Relaxed structures from a DFT study of an O vacancy near the interface of Al2O3 on 4H-SiC(0001)

They can include metastable forms and reference structures, such as a clean host or a free molecule. Learned potentials proposed many of the starting structures, and made any amorphous part.

A periodic cell (Al100C150H8O161Si150, charge -2), relaxed in HSE06:
569
Lattice="10.6706 11.0892 0 -11.5242 11.0892 0 0.2194 0.2714 24.2736" pbc="T T T"
C 0.054 0.092 0.031
C -3.36 11.871 0.126
C 7.747 11.886 0.137
C -0.773 3.089 0.201
C -3.784 3.744 0.243
C -4.615 6.659 0.204
C 0.435 8.222 0.205
C 5.596 9.626 0.189
C -1.199 14.174 0.224
C -4.222 14.822 0.225
C -7.24 15.527 0.191
C 3.858 15.528 0.182
C -5.027 17.746 0.228
C 0.025 19.285 0.18
C -7.621 7.522 0.299
C 3.426 7.518 0.288
C -2.433 8.912 0.275
C -5.513 9.604 0.259
C -8.457 10.341 0.272
C 2.595 10.487 0.281
C -0.373 11.173 0.296
C -6.35 12.584 0.314
C 4.752 12.606 0.327
C -2.866 19.977 0.313
C 1.294 5.231 0.365
C -1.633 5.983 0.434
C -9.293 13.394 0.354
C 1.79 13.43 0.369
C 0.867 16.332 0.378
C -2.064 17.056 0.434
Si 0.453 1.78 0.759
Si -2.485 2.518 0.792
Si -6.347 6.191 0.775
Si 4.743 6.188 0.767
Si -4.21 8.399 0.815
Si 6.893 8.397 0.837
Si -10.207 9.941 0.769
Si 9.064 10.688 0.767
Si -5.049 11.332 0.82
Si 6.068 11.354 0.811
Si -2.923 13.598 0.786
Si -5.929 14.334 0.849
Si -3.366 5.455 0.897
Si 1.698 7.015 0.867
Si 3.928 9.21 0.904
Si 0.878 9.9 0.892
Si -2.106 10.677 0.863
Si -8.048 12.043 0.895
Si 0.032 12.93 0.874
Si 5.181 14.358 0.851
Si -3.794 16.527 0.905
Si 1.304 18.111 0.853
Si 2.633 4.024 0.994
Si -0.39 4.733 1.047
Si -1.184 7.704 0.986
Si -7.185 9.209 0.992
Si 3.068 12.167 0.988
Si 2.213 15.147 1
Si -1.602 18.785 0.987
Si -0.813 15.827 1.061
C 0.489 1.785 2.711
C -2.493 2.518 2.724
C -6.352 6.217 2.719
C 4.736 6.222 2.709
C -4.186 8.424 2.74
C 6.895 8.428 2.741
C -10.205 9.921 2.724
C 9.031 10.66 2.71
C -5.055 11.38 2.743
C 6.042 11.383 2.73
C -2.924 13.603 2.726
C 2.616 4.015 2.841
C -3.363 5.471 2.791
C 1.748 6.964 2.777
C -1.212 7.704 2.848
C 3.892 9.203 2.782
C 0.919 9.923 2.785
C -2.075 10.664 2.765
C -8.051 12.123 2.787
C 3.047 12.148 2.834
C 0.066 12.887 2.776
C -5.924 14.347 2.754
C 5.177 14.355 2.759
C -3.793 16.551 2.792
C 1.336 18.057 2.767
C -1.63 18.782 2.846
C -0.379 4.736 2.88
C -7.189 9.182 2.851
C 2.193 15.113 2.85
C -0.803 15.824 2.891
Si -1.216 1.288 3.358
Si 0.907 3.485 3.425
Si -2.099 4.229 3.424
Si -5.074 4.992 3.391
Si 3.044 5.748 3.406
Si -2.932 7.199 3.415
Si -5.904 7.937 3.387
Si 5.182 7.942 3.367
Si -8.919 8.702 3.395
Si 2.189 8.686 3.411
Si -0.796 9.437 3.419
Si -3.783 10.154 3.384
Si 7.33 10.161 3.356
Si -6.76 10.906 3.418
Si 4.347 10.908 3.413
Si -9.771 11.633 3.369
Si 1.331 11.645 3.418
Si -1.655 12.387 3.393
Si -4.633 13.108 3.365
Si 6.471 13.113 3.36
Si -7.62 13.848 3.407
Si 3.489 13.878 3.437
Si -2.527 15.316 3.429
Si -5.51 16.075 3.383
Si 2.627 16.85 3.413
Si -3.358 18.285 3.402
Si -1.22 20.531 3.388
Si 0.062 6.471 3.458
Si 0.487 14.595 3.458
Si -0.354 17.564 3.455
C -1.224 1.296 5.273
C 0.91 3.499 5.314
C -2.089 4.242 5.314
C -5.072 4.993 5.293
C 3.043 5.737 5.304
C 0.06 6.467 5.337
C -2.933 7.206 5.311
C -5.912 7.939 5.295
C 5.174 7.944 5.275
C -8.915 8.687 5.3
C 2.19 8.684 5.307
C -0.796 9.436 5.31
C -3.785 10.158 5.288
C 7.316 10.161 5.266
C -6.769 10.908 5.309
C 4.329 10.904 5.301
C -9.765 11.64 5.28
C 1.335 11.642 5.309
C -1.651 12.387 5.297
C -4.639 13.116 5.277
C 6.459 13.117 5.272
C -7.624 13.859 5.303
C 3.479 13.866 5.321
C 0.49 14.593 5.335
C -2.515 15.329 5.317
C -5.505 16.081 5.285
C 2.622 16.831 5.311
C -0.362 17.556 5.333
C -3.363 18.293 5.295
C -1.226 20.525 5.289
Si 0.482 1.775 5.915
Si 2.618 4.004 5.919
Si -0.375 4.735 5.934
Si -3.364 5.483 5.926
Si -6.342 6.226 5.931
Si 4.749 6.226 5.919
Si 1.766 6.96 5.942
Si -1.227 7.707 5.931
Si -4.215 8.438 5.927
Si 6.882 8.44 5.904
Si -7.2 9.177 5.915
Si 3.9 9.177 5.92
Si 0.911 9.915 5.932
Si -2.084 10.662 5.92
Si 9.017 10.662 5.9
Si -5.065 11.392 5.913
Si 6.039 11.391 5.903
Si -8.06 12.134 5.912
Si 3.046 12.136 5.923
Si 0.056 12.869 5.936
Si -2.944 13.608 5.924
Si 8.159 13.606 5.913
Si -5.915 14.354 5.908
Si 5.192 14.357 5.918
Si 2.197 15.101 5.936
Si -0.801 15.829 5.937
Si -3.795 16.571 5.915
Si 1.341 18.055 5.939
Si -1.653 18.799 5.912
Si 0.48 21.008 5.913
C 0.483 1.779 7.806
C 2.616 4.006 7.813
C -0.377 4.739 7.822
C -3.357 5.491 7.811
C 4.75 6.227 7.81
C 1.762 6.954 7.829
C -1.228 7.711 7.811
C -4.222 8.442 7.817
C 6.875 8.44 7.795
C -7.206 9.18 7.817
C 3.893 9.179 7.816
C 0.913 9.908 7.819
C -2.086 10.663 7.809
C 9.011 10.664 7.79
C -5.076 11.389 7.802
C 6.025 11.388 7.791
C -8.061 12.138 7.801
C 3.043 12.137 7.807
C 0.059 12.867 7.821
C -2.95 13.609 7.814
C 8.15 13.61 7.808
C -5.912 14.361 7.801
C 5.192 14.362 7.808
C 2.195 15.096 7.824
C -0.802 15.827 7.821
C -3.786 16.577 7.799
C 4.326 17.315 7.822
C 1.339 18.043 7.826
C -1.655 18.799 7.793
C 0.484 21 7.803
Si -0.811 3.004 8.428
Si -1.654 5.991 8.447
Si -2.516 8.936 8.445
Si 8.582 8.937 8.422
Si 5.602 9.667 8.448
Si -8.487 10.419 8.443
Si 2.615 10.418 8.45
Si -0.371 11.136 8.438
Si -3.383 11.881 8.439
Si 7.719 11.882 8.428
Si -6.349 12.633 8.418
Si 4.756 12.633 8.419
Si -9.332 13.37 8.436
Si 1.771 13.369 8.445
Si -1.238 14.094 8.43
Si -4.211 14.869 8.448
Si -7.197 15.588 8.431
Si 3.906 15.588 8.441
Si -2.081 17.08 8.431
Si -5.062 17.803 8.442
Si 0.051 19.273 8.436
Si -0.799 22.226 8.42
Si 1.331 5.228 8.457
Si -4.634 6.715 8.458
Si 3.467 7.454 8.451
Si 0.477 8.182 8.456
Si -5.501 9.669 8.462
Si 6.893 14.87 8.456
Si 0.907 16.318 8.456
Si 3.042 18.547 8.455
C -0.828 2.992 10.309
C -1.641 6.012 10.322
C -4.633 6.713 10.342
C 3.455 7.45 10.35
C -2.526 8.945 10.323
C 8.575 8.944 10.3
C -0.369 11.122 10.324
C -3.409 11.875 10.335
C 7.694 11.876 10.325
C -6.353 12.649 10.292
C 4.754 12.647 10.29
C -9.33 13.38 10.349
C -1.253 14.079 10.308
C -7.198 15.584 10.328
C 3.905 15.583 10.335
C -2.067 17.094 10.303
C -5.057 17.798 10.325
C 0.057 19.258 10.327
C -0.797 22.213 10.303
C 1.324 5.213 10.368
C 0.482 8.171 10.354
C -5.515 9.668 10.375
C 5.59 9.66 10.353
C -8.491 10.435 10.351
C 2.614 10.431 10.353
C 1.774 13.375 10.356
C -4.202 14.891 10.367
C 6.9 14.895 10.376
C 0.902 16.3 10.364
C 3.03 18.545 10.355
Si 0.471 1.767 10.892
Si 2.623 4.013 10.944
Si -0.416 4.729 10.943
Si 4.766 6.227 10.933
Si 3.883 9.173 10.95
Si -2.101 10.662 10.912
Si 9 10.661 10.893
Si 0.049 12.858 10.898
Si -2.968 13.594 10.89
Si 8.129 13.594 10.898
Si -5.906 14.363 10.911
Si 5.2 14.36 10.921
Si 2.203 15.099 10.945
Si -0.839 15.817 10.932
Si 4.336 17.317 10.943
Si -1.665 18.818 10.939
Si 0.476 20.976 10.936
Si -3.313 5.556 11.042
Si 1.753 6.928 10.971
Si -1.244 7.734 10.975
Si -4.226 8.431 11.001
Si 6.878 8.426 10.98
Si -7.226 9.181 10.963
Si 0.913 9.889 10.957
Si -5.126 11.398 10.983
Si 5.98 11.388 10.969
Si -8.043 12.166 10.953
Si 3.069 12.161 10.954
Si -3.738 16.638 11.019
Si 1.325 18.019 10.96
H 0.492 1.72 12.367
H 4.744 6.198 12.423
H 0.066 12.822 12.374
H 4.306 17.288 12.433
O -0.544 4.657 12.525
O -2.04 10.738 12.546
O 9.081 10.736 12.528
O -0.965 15.736 12.513
O 2.778 4.036 12.626
O 1.835 6.883 12.637
O -1.365 7.918 12.629
O -4.199 8.305 12.599
O 6.918 8.288 12.577
O -7.358 9.291 12.617
O 3.774 9.264 12.598
O 0.909 9.697 12.599
O 5.757 11.439 12.598
O -5.358 11.485 12.62
O -7.911 12.27 12.63
O 3.218 12.253 12.628
O -3.085 13.515 12.551
O 8.012 13.514 12.561
O -5.919 14.288 12.586
O 5.189 14.282 12.593
O 2.36 15.114 12.624
O -3.531 16.808 12.647
O 1.405 17.98 12.621
O -1.773 18.987 12.589
O 0.448 20.774 12.576
O -3.116 5.739 12.667
Al 4.261 10.829 13.473
Al -6.88 10.876 13.503
Al -7.502 14.026 13.547
Al -3.409 18.508 13.533
Al -3.019 7.443 13.585
Al 3.598 13.993 13.552
Al -1.738 4.1 13.687
Al 2.01 8.504 13.678
Al -0.975 9.437 13.719
Al 9.128 12.135 13.747
Al -4.639 13.413 13.719
Al -2.171 15.173 13.655
Al 1.597 19.597 13.657
Al -1.36 20.526 13.661
Al -1.983 12.129 13.761
Al 6.482 13.445 13.757
Al 2.534 5.431 13.948
Al 2.125 16.505 13.939
O -0.775 2.614 14.151
O -1.216 13.698 14.156
O -0.641 11.118 14.416
O 10.451 11.107 14.419
O -3.81 14.844 14.54
O -3.363 3.78 14.579
O -2.434 8.908 14.649
O 2.731 10.137 14.582
O -8.406 10.16 14.609
O -3.593 12.118 14.611
O 7.527 12.107 14.607
O -6.438 13.038 14.637
O 4.715 13.034 14.63
O -2.811 19.956 14.592
O 3.91 4.4 14.737
O 2.88 7.097 14.734
O 3.494 15.468 14.733
O 2.444 18.171 14.717
O 0.467 8.804 14.777
O 0.061 19.888 14.752
Al -10.048 11.035 14.928
Al 1.08 11.021 14.863
O 1.588 12.739 14.856
O 0.825 15.613 14.938
O 1.243 4.567 14.976
O -9.557 12.747 14.953
O -1.779 16.312 15.039
Al 0.673 2.813 15.114
O -1.35 5.225 15.065
O 5.175 10.446 15.125
Al 0.275 13.859 15.059
O -5.994 10.514 15.17
O -3.924 17.891 15.223
O -3.513 6.836 15.259
Al -3.191 5.156 15.737
Al -3.618 16.193 15.672
Al -4.457 11.225 15.814
Al 6.704 11.156 15.8
Al 0.111 5.519 15.993
Al -0.294 16.56 15.954
Al -7.317 9.647 16.103
Al 3.836 9.625 16.058
Al 4.327 12.474 16.245
Al -3.367 19.43 16.193
Al -3.018 8.418 16.282
Al -6.854 12.483 16.265
Al -7.129 15.477 16.436
Al 3.998 15.483 16.425
Al 2.841 7.191 16.494
Al 2.422 18.264 16.484
O 0.961 6.921 16.623
Al 0.352 8.652 16.617
O 0.599 10.679 16.619
O 0.554 17.959 16.575
Al -0.02 19.686 16.553
O -0.189 2.451 16.684
O -10.607 10.65 16.681
O -0.542 13.435 16.651
O -5.338 15.453 16.738
O 5.78 15.451 16.726
O -6.607 8.052 16.802
O 2.308 8.895 16.815
O 4.547 8.059 16.887
O -8.838 8.901 16.862
O 7.436 9.972 16.879
O -3.756 10.083 16.928
O 5.98 12.449 16.896
O -5.188 12.507 16.902
O 3.479 11.132 16.987
O -7.725 11.152 17.044
O -1.779 19.455 17.066
O -1.416 8.527 17.167
O -7.56 13.87 17.159
O 3.636 13.857 17.155
O -2.272 5.176 17.32
O 3.23 5.564 17.26
O -2.728 16.003 17.264
O 2.802 16.614 17.252
Al 0.096 0.953 17.571
Al -0.154 12.009 17.602
O -0.12 15.777 17.603
O 0.289 4.767 17.651
Al -4.678 14.046 17.701
Al 6.371 14.036 17.689
Al -1.491 14.591 17.737
O -4.196 18.496 17.734
Al -1.159 3.664 17.772
O -3.926 7.551 17.781
Al 1.961 10.433 17.848
Al -9.253 10.46 17.918
O -2.999 13.645 18.078
O 8.027 13.811 18.103
Al 5.689 7.855 18.249
Al -3.022 17.325 18.347
Al 1.832 5.256 18.402
Al -2.564 6.562 18.405
Al -5.723 7.819 18.369
O 9.34 11.43 18.414
O 1.46 12.147 18.406
O -9.813 12.19 18.431
Al 1.424 16.231 18.402
O 0.598 9.134 18.646
O -1.388 11.222 18.602
Al -8.369 13.212 18.599
Al 2.874 13.186 18.61
Al -4.063 10.335 18.716
Al 7.496 10.403 18.699
O 0.142 19.996 18.674
Al -1.564 19.684 18.837
O -5.638 9.605 18.937
Al -1.218 9.146 19.002
O 5.798 9.527 18.954
O 2.284 3.621 19.176
O 1.925 14.621 19.191
O -0.622 2.804 19.299
O 2.861 9.922 19.251
O -0.907 13.708 19.264
O -5.434 14.536 19.333
O -1.715 17.994 19.304
O -1.336 7.32 19.43
O -8.548 10.023 19.444
Al -2.395 12.525 19.428
O 5.741 14.501 19.371
O -5.602 6.27 19.475
O 5.351 6.499 19.546
O 4.212 12.259 19.489
Al 8.706 12.686 19.522
O -7.377 7.878 19.605
O -2.933 9.395 19.642
O -4.198 11.941 19.572
O -7.056 12.253 19.557
O 1.708 6.541 19.657
O 8.558 9.313 19.666
Al 4.452 10.454 19.661
O 6.997 11.925 19.657
O 1.219 17.453 19.677
O -2.882 5.481 19.796
Al 1.817 8.485 19.841
Al -6.936 10.416 19.838
O -3.497 16.44 19.773
Al 1.537 19.396 19.769
Al -4.521 5.021 19.986
Al -5.169 16.17 19.991
Al 0.848 3.101 20.111
Al 0.566 13.959 20.153
Al -5.663 13.13 20.434
Al 5.539 13.106 20.476
O 3.362 8.145 20.691
Al -6.685 6.854 20.817
Al -1.646 6.344 20.939
Al -2.17 17.247 20.908
O -0.924 9.707 21.007
O 0.547 4.482 21.111
Al 4.43 6.924 21.111
O 1.066 12.486 21.075
O 1.217 1.868 21.229
O -1.975 12.21 21.234
O 0.251 15.295 21.222
Al 1.501 5.963 21.439
Al -2.664 9.208 21.441
O 4.569 10.333 21.444
O 9.313 12.2 21.351
Al 1.05 17 21.441
O -1.006 20.827 21.446
O 1.389 9.241 21.501
Al 8.722 9.212 21.509
Al -0.402 11.369 21.511
O -7.141 13.748 21.534
O 3.411 5.517 21.622
O -6.81 10.255 21.608
O 3.994 13.666 21.606
O 2.986 16.638 21.594
O -3.269 18.468 21.567
O 1.339 19.456 21.59
O -0.063 6.984 21.742
O -2.855 7.414 21.713
O -5.442 7.792 21.731
O -0.636 17.829 21.718
O -4.625 5.085 21.808
O -4.396 13.406 21.803
O 6.826 13.432 21.811
O -5.126 16.234 21.818
O 5.728 7.888 21.902
Al -8.673 12.701 21.906
O -3.999 10.294 22.007
O 7.366 10.33 21.974
Al -11.178 11.441 22.029
O -2.327 15.721 22.017
O -1.862 4.758 22.074
Al 3.056 9.374 22.068
O -9.306 11.065 22.063
Al 2.559 12.567 22.142
Al -3.378 11.965 22.385
Al 7.892 12.024 22.398
Al -4.267 6.763 22.525
Al -0.021 8.659 22.505
Al 5.828 9.609 22.487
Al -3.919 15.01 22.536
Al -0.318 19.466 22.486
Al -3.409 3.954 22.566
Al -5.567 9.431 22.593
Al -8.321 9.699 22.614
Al -7.571 15.195 22.63
Al 3.525 15.21 22.6
Al -4.599 17.9 22.562
Al -0.258 4.281 22.727
Al -0.696 15.354 22.746
O -1.784 9.179 23.146
O 2.799 11.003 23.057
O 1.23 5.298 23.22
O 3.498 8.064 23.157
O -7.332 8.271 23.201
O -0.02 11.367 23.157
O -8.836 13.92 23.198
O 2.188 13.942 23.191
O 0.795 16.407 23.237
O -2.28 19.958 23.23
H -6.141 12.843 23.493
H 4.942 12.877 23.507
H -1.37 6.32 23.621
H -1.797 17.385 23.619
